Relaxed structures from a DFT study of a Si dangling bond (backed by two Si and one Ge, a centre of the Pb family) near the interface of SiO2 on Si0.5Ge0.5(001) strained to Si

They can include metastable forms and reference structures, such as a clean host or a free molecule. Learned potentials proposed many of the starting structures, and made any amorphous part.

A periodic cell (Ge44H5O69Si89, charge -1), relaxed in HSE06:
207
Lattice="10.8886 0 0 0 10.8886 0 0.5626 0.159 30.5215" pbc="T T T"
O 2.874 8.146 0.151
O 8.376 2.663 0.273
Si 4.408 4.152 0.634
Si 1.703 7.072 0.602
Si 3.943 9.307 0.643
Si 1.329 1.218 0.714
Si 7.284 1.535 0.776
Si 7.518 7.342 0.784
Si 9.154 9.102 0.758
Si 9.446 3.775 0.858
Si 2.815 5.393 1.883
Si 8.318 5.487 2.02
Ge 0.147 8.22 1.977
Ge 5.631 8.218 1.958
Si 2.808 10.854 2.019
Ge 5.718 2.791 2.057
Si 8.283 10.813 2.127
Ge 0.116 2.619 2.179
Ge 4.214 6.758 3.324
Ge 4.216 1.377 3.369
Si 1.545 4.073 3.401
Ge 9.72 6.784 3.445
Si 7.022 4.15 3.486
Si 1.496 9.537 3.451
Si 6.888 9.546 3.496
Ge 9.626 1.257 3.568
Si 2.893 2.757 4.8
Ge 5.562 5.425 4.848
Si 2.884 8.165 4.761
Si 8.312 8.186 4.807
Si 8.326 2.757 4.864
Ge 0.183 5.385 4.861
Ge 0.149 10.8 4.942
Ge 5.537 10.891 4.881
Ge 1.554 1.375 6.237
Ge 1.578 6.805 6.23
Ge 6.981 6.817 6.237
Si 4.162 9.502 6.232
Ge 6.97 1.387 6.26
Si 4.198 4.074 6.25
Si 9.67 4.058 6.266
Si 9.615 9.476 6.287
Si 8.309 5.399 7.629
Ge 5.584 8.207 7.649
Si 2.845 10.844 7.638
Ge 0.164 2.736 7.679
Ge 5.59 2.765 7.669
Si 2.879 5.412 7.658
Ge 0.155 8.16 7.653
Si 8.296 10.857 7.657
Ge 4.186 1.347 9.027
Ge 9.655 6.757 9.044
Ge 9.64 1.341 9.08
Si 1.556 4.074 9.068
Si 6.992 4.09 9.07
Ge 4.211 6.801 9.077
Si 1.517 9.521 9.058
Si 6.958 9.542 9.068
Si 8.31 8.164 10.408
Si 2.895 2.738 10.457
Si 8.307 2.747 10.482
Ge 5.614 5.412 10.487
Ge 11.044 5.379 10.467
Si 2.86 8.206 10.465
Ge 11.032 10.836 10.49
Ge 5.556 10.882 10.462
Si 9.603 9.476 11.833
Ge 1.575 1.347 11.868
Ge 6.913 1.399 11.889
Si 4.226 4.064 11.877
Si 9.667 4.059 11.887
Ge 1.545 6.781 11.864
Ge 7.012 6.817 11.884
Si 4.173 9.565 11.875
Ge 10.98 8.132 13.236
Ge 5.587 8.237 13.223
Si 8.204 10.783 13.18
Ge 11.072 2.718 13.265
Si 2.926 5.416 13.261
Si 8.351 5.411 13.288
Si 2.875 10.88 13.346
Ge 5.553 2.779 13.391
Ge 9.604 1.226 14.487
Si 1.604 4.069 14.641
Si 1.51 9.418 14.604
Si 7.028 4.139 14.736
Ge 4.257 6.859 14.656
Si 6.895 9.548 14.704
Ge 9.648 6.778 14.759
Ge 4.198 1.357 14.863
Si 10.947 10.713 15.85
Si 8.374 2.639 15.945
Ge 11.158 5.398 16.071
Ge 5.834 5.71 16.112
Si 2.914 8.25 16.063
Si 8.252 8.223 16.077
Si 3.02 2.979 16.211
Ge 5.544 10.796 16.277
O 1.032 0.937 16.544
Si 10.069 3.632 17.21
Si 4.237 4.591 17.334
Si 9.438 9.747 17.343
Si 7.295 1.143 17.394
Si 1.87 6.608 17.369
Si 3.717 9.841 17.575
Si 0.785 2.031 17.704
O 2.277 2.675 17.695
Ge 6.898 7.218 17.779
O 3.077 5.622 17.885
O 8.423 10.929 17.881
H 9.608 4.048 18.545
O 5.022 3.956 18.613
O 6.843 2.021 18.702
O 1.109 7.177 18.696
O 10.011 8.955 18.663
Si 5.235 8.623 18.817
O 11.2 1.242 19.036
Si 6.335 3.404 19.36
O 7.54 4.493 19.419
Si 10.647 7.664 19.413
O 9.592 6.425 19.458
Si 8.006 6.048 19.635
O 5.968 9.832 19.713
O 4.735 7.559 20.003
Si 10.931 1.25 20.617
O 5.859 3.104 20.863
O 11.06 8.145 20.905
O 9.346 1.194 21.003
O 0.681 2.61 21.179
O 7.774 6.327 21.241
Si 5.657 10.4 21.191
O 0.709 10.788 21.231
O 4.667 0.784 21.273
O 3.272 2.965 21.514
Si 4.576 7.685 21.602
Si 4.733 2.335 21.713
O 7.05 10.893 21.831
O 1.614 4.968 21.906
Si 10.944 9.444 21.851
O 3.059 7.275 21.996
O 4.948 9.205 22.039
Si 8.602 0.249 22.097
Si 1.8 3.349 22.06
O 9.365 9.713 22.11
O 5.537 6.688 22.436
Si 7.026 6.121 22.659
Si 2.348 6.084 22.813
O 6.986 4.567 23.137
O 5.227 2.523 23.249
O 0.784 9.168 23.261
O 8.746 0.935 23.549
O 1.539 2.833 23.568
O 3.482 5.261 23.623
O 1.348 6.702 23.918
O 7.713 6.959 23.873
Si 6.211 3.499 24.081
H 1.99 3.254 24.303
Si 0.67 8.07 24.43
O 10.029 7.752 24.754
O 7.223 2.565 24.926
Si 8.104 1.212 24.99
O 5.338 4.336 25.161
Si 3.934 5.117 25.15
Si 8.593 7.226 25.198
O 7.2 10.82 25.448
O 2.754 4.223 25.824
O 4.079 6.566 25.832
O 1.369 8.627 25.76
O 9.337 1.459 26.009
O 8.75 5.833 26.028
O 7.965 8.376 26.164
O 5.451 8.835 26.224
Si 6.894 9.563 26.427
H 2.828 10.603 26.361
O 0.788 2.678 26.675
Si 4.559 7.663 26.917
Si 2.146 9.432 26.921
Si 10.176 2.236 27.137
Si 2.059 3.565 27.122
O 9.391 3.62 27.484
Si 9.001 5.2 27.494
O 3.255 8.396 27.537
O 3.162 2.631 27.839
O 5.338 4.159 27.927
O 6.922 10.174 27.935
O 5.424 6.842 28.026
O 1.09 9.94 28.042
O 1.643 4.759 28.112
O 10.219 6.033 28.197
O 5.406 1.46 28.278
O 7.635 5.374 28.334
O 10.358 1.174 28.355
Si 4.606 2.838 28.528
Si 6.051 5.461 28.601
Si 6.177 0.233 29.014
Si 0.603 5.528 29.071
Si 11.032 10.76 29.064
O 9.931 9.749 29.702
O 1.431 6.71 29.798
O 5.117 10.219 29.842
H 7.786 7.261 29.877
O 7.264 0.913 29.987
O 4.441 3.158 30.106
O 10.909 4.48 30.139
O 5.78 5.392 30.203
H 2.507 2.273 30.261
O 0.981 0.339 30.357

A periodic cell (Ge44H5O69Si89, charge +1), relaxed in HSE06:
207
Lattice="10.8886 0 0 0 10.8886 0 0.5626 0.159 30.5215" pbc="T T T"
O 2.873 8.15 0.154
O 8.378 2.668 0.273
Si 4.403 4.154 0.632
Si 1.701 7.077 0.595
Si 3.94 9.312 0.638
Si 1.324 1.219 0.71
Si 7.285 1.54 0.769
Si 7.513 7.342 0.774
Si 9.146 9.101 0.75
Si 9.448 3.779 0.851
Si 2.811 5.397 1.877
Ge 5.63 8.222 1.948
Ge 5.718 2.795 2.049
Si 8.315 5.489 2.01
Ge 0.143 8.225 1.966
Si 2.807 10.859 2.014
Si 8.283 10.816 2.118
Ge 0.119 2.627 2.173
Ge 4.212 6.762 3.31
Ge 4.217 1.381 3.356
Si 1.545 4.078 3.393
Ge 9.718 6.787 3.431
Si 1.492 9.539 3.438
Si 7.021 4.153 3.475
Si 6.886 9.548 3.483
Ge 9.628 1.26 3.555
Si 2.883 8.168 4.744
Si 2.894 2.761 4.786
Si 8.327 2.759 4.849
Ge 0.179 5.388 4.846
Ge 5.559 5.429 4.831
Si 8.312 8.189 4.79
Ge 0.147 10.801 4.928
Ge 5.534 10.893 4.864
Ge 1.556 1.375 6.217
Ge 6.969 1.387 6.238
Si 4.197 4.079 6.233
Si 9.669 4.061 6.249
Ge 1.575 6.807 6.21
Ge 6.98 6.819 6.215
Si 4.16 9.505 6.212
Si 9.612 9.48 6.269
Ge 5.591 2.769 7.645
Si 2.873 5.414 7.638
Si 8.306 5.402 7.608
Ge 0.153 8.163 7.631
Ge 5.582 8.208 7.624
Si 2.847 10.846 7.618
Si 8.292 10.861 7.637
Ge 0.165 2.736 7.654
Ge 4.189 1.353 9.002
Si 1.551 4.073 9.044
Si 6.992 4.09 9.044
Ge 4.207 6.805 9.048
Ge 9.652 6.76 9.019
Si 1.517 9.521 9.031
Si 6.955 9.543 9.042
Ge 9.638 1.347 9.054
Si 2.893 2.737 10.431
Ge 11.033 5.375 10.44
Si 2.855 8.203 10.438
Si 8.303 8.166 10.382
Ge 5.564 10.891 10.436
Si 8.312 2.757 10.459
Ge 5.606 5.41 10.455
Ge 11.031 10.836 10.459
Ge 1.561 1.355 11.835
Si 4.23 4.06 11.847
Ge 1.541 6.77 11.828
Ge 7.012 6.804 11.85
Si 9.608 9.471 11.797
Si 4.169 9.573 11.829
Ge 6.929 1.403 11.861
Si 9.664 4.066 11.873
Ge 11.074 2.727 13.248
Si 2.905 5.393 13.228
Ge 10.955 8.1 13.198
Ge 5.583 8.249 13.174
Si 8.254 10.812 13.151
Si 8.339 5.412 13.28
Si 2.868 10.879 13.299
Ge 5.569 2.787 13.359
Ge 9.634 1.244 14.504
Si 1.454 9.449 14.523
Si 1.593 4.069 14.637
Ge 4.291 6.818 14.581
Si 6.939 9.53 14.616
Si 7.022 4.138 14.731
Ge 4.151 1.397 14.793
Ge 9.635 6.772 14.758
Si 8.385 2.653 15.95
Si 2.757 8.114 15.933
Si 10.953 10.703 15.87
Ge 11.124 5.365 16.081
Ge 5.809 5.697 16.112
Si 8.25 8.245 16.073
Ge 5.656 10.919 16.142
Si 3.018 2.99 16.209
O 1.127 0.794 16.641
Si 4.202 9.383 17.147
Si 10.096 3.575 17.232
Si 7.346 1.177 17.428
Si 4.226 4.588 17.355
Si 1.814 6.544 17.408
Si 9.436 9.745 17.356
Si 0.824 1.963 17.727
O 2.308 2.632 17.693
Ge 6.924 7.181 17.75
O 3.068 5.622 17.909
O 8.424 10.928 17.905
O 5.02 3.956 18.622
H 9.668 3.973 18.587
O 6.823 2.018 18.715
O 1.097 7.187 18.712
O 10.002 8.947 18.665
Si 5.329 8.572 18.962
O 11.224 1.225 19.07
Si 6.325 3.405 19.386
O 7.539 4.492 19.399
Si 10.632 7.67 19.443
O 9.572 6.428 19.453
Si 8.005 6.029 19.677
O 5.903 9.88 19.748
O 4.748 7.544 20.078
Si 10.94 1.251 20.659
O 5.859 3.112 20.882
O 11.041 8.152 20.922
O 9.351 1.195 21.018
O 0.692 2.618 21.19
O 4.651 0.811 21.312
O 7.74 6.327 21.251
Si 5.64 10.434 21.264
O 0.715 10.782 21.256
O 3.274 3.001 21.518
Si 4.568 7.687 21.698
Si 4.724 2.369 21.755
O 7.056 10.901 21.837
O 1.598 4.981 21.935
Si 10.941 9.446 21.892
O 3.049 7.279 22.033
Si 8.609 0.264 22.131
Si 1.8 3.364 22.089
O 4.938 9.22 22.077
O 9.363 9.723 22.135
O 5.548 6.705 22.502
Si 7.038 6.123 22.71
Si 2.335 6.083 22.861
O 6.996 4.566 23.156
O 5.226 2.547 23.278
O 0.793 9.158 23.281
O 8.74 0.962 23.566
O 1.553 2.821 23.582
O 3.486 5.262 23.641
O 7.756 6.971 23.879
O 1.344 6.704 23.961
Si 6.219 3.512 24.123
H 1.984 3.233 24.335
Si 0.681 8.081 24.477
O 10.041 7.776 24.8
Si 8.101 1.214 25.021
O 7.221 2.568 24.957
O 5.349 4.367 25.181
Si 3.929 5.122 25.178
Si 8.607 7.233 25.233
O 7.197 10.814 25.442
O 2.756 4.206 25.825
O 1.399 8.656 25.78
O 4.054 6.575 25.851
O 9.336 1.449 26.031
O 8.75 5.83 26.038
O 7.958 8.377 26.182
O 5.446 8.833 26.218
Si 6.885 9.563 26.435
H 2.852 10.63 26.4
O 0.783 2.677 26.676
Si 4.557 7.67 26.933
Si 2.167 9.457 26.953
Si 2.054 3.561 27.129
Si 10.177 2.237 27.155
O 9.389 3.619 27.495
Si 8.998 5.196 27.508
O 3.267 8.412 27.567
O 3.153 2.629 27.851
O 5.322 4.167 27.934
O 6.914 10.18 27.936
O 5.43 6.847 28.03
O 1.64 4.767 28.105
O 1.101 9.954 28.066
O 10.213 6.037 28.205
O 5.406 1.47 28.279
O 7.63 5.368 28.343
O 10.362 1.183 28.377
Si 4.597 2.842 28.535
Si 6.047 5.463 28.606
Si 6.172 0.242 29.014
Si 0.603 5.533 29.069
Si 11.027 10.763 29.079
O 9.921 9.745 29.698
O 1.431 6.715 29.795
O 5.112 10.228 29.843
H 7.78 7.26 29.869
O 7.263 0.915 29.988
O 4.431 3.157 30.115
O 10.919 4.483 30.141
H 2.493 2.258 30.238
O 5.776 5.396 30.21
O 0.954 0.329 30.394

A periodic cell (Ge88H11O138Si178, charge +1), relaxed in HSE06:
415
Lattice="10.8886 10.8886 0 -10.8886 10.8886 0 0.5626 0.159 30.5215" pbc="T T T"
O -8.025 8.156 0.153
O 2.864 8.156 0.154
O -2.515 2.667 0.275
O -2.515 13.556 0.274
Si 1.698 7.076 0.598
Si -6.951 9.312 0.637
Si 3.939 9.312 0.639
Si -6.485 15.041 0.632
Si 4.403 15.042 0.632
Si 1.699 17.964 0.597
Si -9.564 12.102 0.709
Si 1.325 12.1 0.709
Si -3.38 7.335 0.779
Si -1.745 9.101 0.751
Si -3.602 12.421 0.772
Si 7.288 12.421 0.773
Si -3.379 18.224 0.78
Si -1.744 19.99 0.752
Si -1.442 3.777 0.854
Si -1.442 14.665 0.853
Si 2.817 5.401 1.881
Ge -5.264 8.217 1.947
Ge 5.626 8.217 1.949
Si 2.816 16.289 1.881
Si -2.574 5.486 2.018
Ge 0.135 8.221 1.969
Si -8.078 10.861 2.018
Si 2.811 10.861 2.019
Ge -5.177 13.671 2.047
Ge 5.712 13.671 2.047
Si -2.574 16.375 2.019
Ge 0.135 19.109 1.969
Si -2.598 10.815 2.125
Si 8.291 10.815 2.127
Ge 0.122 2.624 2.17
Ge 0.122 13.511 2.169
Ge -6.677 6.766 3.319
Ge 4.212 6.765 3.32
Si 1.547 4.074 3.388
Ge -1.173 6.786 3.44
Si -9.397 9.536 3.433
Si 1.49 9.536 3.433
Ge -6.674 12.27 3.366
Ge 4.214 12.271 3.366
Si 1.546 14.962 3.387
Ge -1.172 17.675 3.44
Si -3.875 4.144 3.471
Si -4.003 9.545 3.479
Si 6.886 9.545 3.481
Si -3.875 15.032 3.471
Ge -1.257 12.154 3.561
Ge 9.634 12.154 3.562
Ge 0.183 5.384 4.845
Si -8.012 8.169 4.755
Si -2.584 8.188 4.799
Si 2.876 8.168 4.755
Si -8.002 13.647 4.798
Si 2.886 13.649 4.797
Ge -5.326 16.316 4.833
Ge 0.184 16.273 4.846
Ge 5.562 16.318 4.832
Si -2.582 19.076 4.8
Si -2.569 2.758 4.855
Ge 0.151 10.801 4.926
Ge -5.35 10.891 4.865
Ge 5.539 10.892 4.865
Si -2.569 13.646 4.856
Ge 0.153 21.689 4.927
Si -1.221 4.064 6.248
Ge -3.911 6.814 6.225
Ge 1.574 6.798 6.218
Si -6.728 9.51 6.214
Si 4.159 9.511 6.213
Ge -9.334 12.256 6.229
Ge -3.921 12.268 6.247
Ge 1.551 12.258 6.227
Ge 6.968 12.27 6.247
Si -6.692 14.971 6.233
Si -1.221 14.952 6.248
Si 4.195 14.974 6.232
Ge -3.909 17.7 6.226
Ge 1.575 17.687 6.218
Si -1.277 9.485 6.269
Si -1.274 20.373 6.269
Si -2.577 5.402 7.617
Si 2.877 5.412 7.649
Ge -5.314 8.208 7.629
Ge 0.146 8.159 7.629
Ge 5.575 8.207 7.624
Si -8.035 10.845 7.632
Si 2.849 10.847 7.629
Si -2.593 10.858 7.65
Si 8.298 10.86 7.647
Ge -5.304 13.654 7.647
Ge 5.586 13.659 7.644
Si -2.576 16.288 7.621
Ge 0.149 19.049 7.632
Ge 0.157 2.734 7.657
Ge 0.156 13.625 7.659
Si 2.879 16.305 7.652
Si 1.55 4.067 9.045
Ge -1.239 6.767 9.03
Si -3.937 9.537 9.048
Si 1.511 9.516 9.029
Si 6.953 9.538 9.041
Ge -6.698 12.244 9.017
Ge 4.184 12.251 9.008
Si -3.897 14.969 9.046
Si 1.549 14.961 9.046
Si 6.989 14.977 9.044
Ge -1.234 17.652 9.031
Si 1.518 20.402 9.033
Ge 4.207 6.809 9.057
Ge -1.255 12.24 9.066
Ge 9.636 12.239 9.066
Ge 4.207 17.699 9.066
Ge 0.149 5.377 10.441
Si -2.593 8.163 10.397
Si 2.845 8.203 10.445
Si 8.3 8.166 10.391
Ge -5.323 10.889 10.449
Ge 5.564 10.895 10.432
Si -8.004 13.623 10.444
Si 2.889 13.632 10.443
Ge 0.142 10.833 10.46
Si -2.588 13.641 10.478
Si 8.303 13.647 10.467
Ge -5.277 16.298 10.455
Ge 0.157 16.271 10.451
Ge 5.617 16.303 10.463
Si 2.851 19.096 10.458
Ge 0.151 21.726 10.459
Ge 1.539 6.769 11.841
Si -1.291 9.483 11.805
Si 9.612 9.475 11.797
Si -6.721 9.577 11.847
Si 4.164 9.58 11.823
Ge 1.558 12.24 11.836
Si -6.657 14.95 11.847
Si -1.229 4.072 11.872
Ge -3.881 6.807 11.872
Ge -9.322 12.231 11.851
Ge -3.963 12.281 11.888
Ge 6.917 12.293 11.867
Si -1.225 14.959 11.872
Si 4.224 14.962 11.852
Ge -3.873 17.684 11.856
Ge 1.547 17.659 11.855
Si 8.25 10.815 13.144
Ge 0.175 2.722 13.242
Si 2.904 5.385 13.234
Ge 0.058 8.105 13.199
Ge -5.313 8.243 13.191
Ge 5.574 8.246 13.163
Si -2.646 10.797 13.187
Ge 0.181 13.611 13.248
Ge 0.072 19.006 13.212
Si -2.544 5.411 13.287
Si -8.018 10.883 13.325
Si 2.869 10.884 13.299
Si -2.542 16.3 13.287
Si 2.926 16.294 13.26
Ge -5.336 13.673 13.371
Ge 5.561 13.685 13.366
Si 1.45 9.461 14.516
Ge -1.255 12.134 14.513
Ge 9.615 12.138 14.501
Si 1.589 4.054 14.638
Ge 4.288 6.819 14.579
Si 6.94 9.524 14.601
Si 1.596 14.95 14.635
Ge 4.265 17.744 14.63
Si 1.468 20.332 14.556
Si -3.977 9.533 14.658
Si -3.86 15.018 14.725
Si 7.013 15.038 14.738
Ge -1.257 6.783 14.764
Ge -6.72 12.277 14.83
Ge 4.14 12.295 14.801
Ge -1.243 17.66 14.759
Si 2.747 8.117 15.92
Si 0.065 10.707 15.881
Si 8.378 13.552 15.949
Si 0.06 21.616 15.858
Si -2.509 13.536 15.959
Si 2.801 19.056 15.98
Ge 0.239 5.37 16.065
Ge -5.068 5.721 16.122
Ge 5.812 5.694 16.103
Si -2.648 8.232 16.083
Si 8.259 8.253 16.064
Ge 5.669 10.922 16.119
Ge 0.251 16.254 16.079
Si 3.005 2.984 16.216
Ge -5.267 10.874 16.175
Si 3.014 13.887 16.223
O 1.085 0.886 16.583
O 1.131 11.691 16.642
Si 4.24 9.351 17.119
Si -0.809 3.606 17.233
Si -0.793 14.47 17.228
Si 4.221 4.591 17.349
Si 1.812 6.548 17.397
Si -6.904 9.6 17.369
Si -1.462 9.741 17.359
Si 9.443 9.761 17.353
Si -3.571 12.049 17.411
Si 7.344 12.071 17.423
Si 4.236 15.495 17.357
Si 1.827 17.458 17.389
Si 0.801 2.004 17.721
O 2.289 2.663 17.711
Ge 6.931 7.184 17.738
Si 0.821 12.861 17.727
O 2.305 13.528 17.708
Ge -3.946 7.178 17.793
O 3.074 5.639 17.903
O -2.465 10.934 17.897
O 8.421 10.934 17.907
O 3.066 16.518 17.905
H -7.815 10.563 18.044
H -1.246 4.016 18.578
O -5.874 14.853 18.619
H -1.218 14.87 18.583
O 5.022 14.857 18.629
O 1.104 7.204 18.699
O -0.896 8.944 18.673
O -4.071 12.908 18.705
O 6.809 12.904 18.711
O 1.091 18.075 18.701
O -0.892 19.84 18.663
Si -5.55 8.555 18.908
O 0.317 1.225 19.049
Si 5.34 8.564 18.96
O 0.339 12.117 19.073
O -3.337 4.473 19.427
Si -0.251 7.669 19.443
Si -4.567 14.291 19.373
Si 6.325 14.295 19.388
O -3.354 15.382 19.391
O -1.322 17.32 19.449
Si -0.258 18.559 19.431
O -1.285 6.412 19.482
Si -2.866 6.022 19.669
O -4.948 9.85 19.737
O 5.894 9.881 19.748
Si -2.886 16.916 19.67
O -6.126 7.535 20.06
O 4.758 7.538 20.079
Si 0.046 1.249 20.638
Si 0.05 12.143 20.659
O 0.178 8.16 20.917
O -5.031 14.005 20.874
O 5.851 13.988 20.881
O 0.148 19.037 20.916
O -1.538 12.081 21.018
O 9.348 12.088 21.014
O 0.695 2.613 21.171
Si -5.234 10.415 21.234
O -10.181 10.781 21.238
O 0.681 13.514 21.195
O -3.151 17.211 21.248
O -3.131 6.319 21.252
Si 5.635 10.432 21.263
O 0.721 10.793 21.264
O -6.22 11.688 21.284
O 4.639 11.691 21.32
O -7.612 13.868 21.521
O 3.265 13.883 21.526
Si -6.308 7.682 21.668
Si 4.572 7.681 21.697
Si -6.156 13.239 21.739
O -3.83 10.895 21.839
O 7.052 10.905 21.834
Si 4.716 13.251 21.755
O 1.608 4.971 21.924
Si 0.062 9.449 21.888
O 1.599 15.876 21.931
Si 0.047 20.334 21.877
O 3.052 7.274 22.03
O 3.059 18.168 22.02
Si 1.801 3.351 22.077
O -5.943 9.214 22.064
O 4.942 9.213 22.08
O -1.517 9.717 22.129
O 9.357 9.723 22.124
Si -2.278 11.143 22.125
Si 8.606 11.154 22.122
Si 1.792 14.258 22.088
O -5.338 6.698 22.49
O 5.549 6.7 22.507
Si -3.849 6.119 22.697
Si -3.85 17.005 22.706
Si 2.345 16.979 22.849
Si 2.337 6.076 22.851
O -3.894 4.562 23.155
O -3.892 15.449 23.156
O 0.799 9.159 23.282
O -5.653 13.417 23.265
O 5.222 13.431 23.279
O 0.785 20.054 23.271
O 1.536 2.814 23.57
O 3.487 5.259 23.637
O -2.14 11.837 23.566
O 8.739 11.845 23.563
O 1.541 13.726 23.586
O 3.485 16.149 23.636
O 1.341 6.696 23.949
O -3.139 6.964 23.878
O -3.129 17.852 23.875
O 1.356 17.603 23.952
Si -4.67 14.386 24.113
Si 6.216 14.397 24.118
H 1.965 3.226 24.325
H 1.98 14.142 24.333
Si 0.68 8.074 24.468
Si 0.684 18.976 24.465
O -0.85 7.773 24.792
O -0.843 18.66 24.796
Si -2.783 12.095 25.016
Si 8.101 12.1 25.016
O -3.664 13.449 24.951
O 7.218 13.453 24.954
Si 3.931 5.114 25.172
Si -2.283 7.228 25.225
O -5.546 15.234 25.174
O 5.345 15.249 25.181
Si 3.929 16.01 25.172
Si -2.276 18.118 25.227
O -3.688 10.809 25.444
O 7.199 10.811 25.442
O 2.75 4.21 25.822
O 4.068 6.565 25.848
O 1.398 8.638 25.778
O 2.752 15.099 25.823
O 4.058 17.46 25.849
O 1.399 19.556 25.769
O -2.133 5.826 26.034
O -1.551 12.333 26.03
O 9.335 12.337 26.028
O -2.134 16.715 26.035
O -2.929 8.37 26.181
O 7.962 8.373 26.177
O -5.441 8.831 26.223
O 5.45 8.828 26.219
Si -4 9.558 26.435
Si 6.889 9.559 26.433
H -8.031 10.631 26.406
H 2.848 10.616 26.393
O 0.784 2.672 26.675
O 0.787 13.559 26.675
Si -6.331 7.666 26.931
Si 4.562 7.662 26.931
Si 2.165 9.443 26.948
Si -8.721 9.457 26.949
Si 2.055 3.558 27.126
Si 2.057 14.445 27.126
Si -0.712 2.234 27.153
Si -0.709 13.119 27.153
O -1.498 3.617 27.494
Si -1.886 5.195 27.504
O -1.495 14.503 27.493
Si -1.884 16.081 27.504
O -7.626 8.406 27.562
O 3.267 8.401 27.562
O -7.729 13.515 27.839
O 3.161 13.512 27.839
O -3.972 10.177 27.937
O 6.917 10.177 27.935
O -5.558 15.052 27.931
O 5.331 15.051 27.933
O -5.462 6.843 28.032
O 5.434 6.843 28.032
O 1.642 4.759 28.109
O 1.101 9.943 28.063
O 1.644 15.644 28.111
O 1.1 20.839 28.063
O -0.67 6.035 28.2
O -0.668 16.922 28.198
O -3.255 5.371 28.338
O -5.48 12.357 28.284
O 5.411 12.357 28.286
O -3.252 16.255 28.339
O -0.521 12.065 28.375
O 10.363 12.067 28.375
Si -6.289 13.73 28.532
Si 4.6 13.729 28.533
Si -4.835 16.348 28.606
Si 6.051 16.349 28.606
Si -4.714 11.126 29.015
Si 6.176 11.125 29.016
Si 0.605 5.529 29.07
Si 0.141 10.755 29.078
Si 11.027 10.759 29.078
Si 0.606 16.417 29.069
O -0.967 9.739 29.696
O 9.921 9.741 29.696
O 1.436 6.71 29.794
O -5.777 10.224 29.84
O 5.113 10.223 29.841
O 1.436 17.598 29.793
H -3.109 7.249 29.873
H -3.108 18.138 29.874
O -3.622 11.797 29.989
O 7.269 11.795 29.99
O 0.024 4.483 30.139
O -6.468 14.053 30.109
O 4.42 14.053 30.11
O 0.023 15.372 30.139
H 2.49 2.249 30.231
O 5.784 5.388 30.209
H 2.49 13.136 30.232
O 5.783 16.278 30.209
O -9.935 11.212 30.393
O 0.958 11.207 30.392
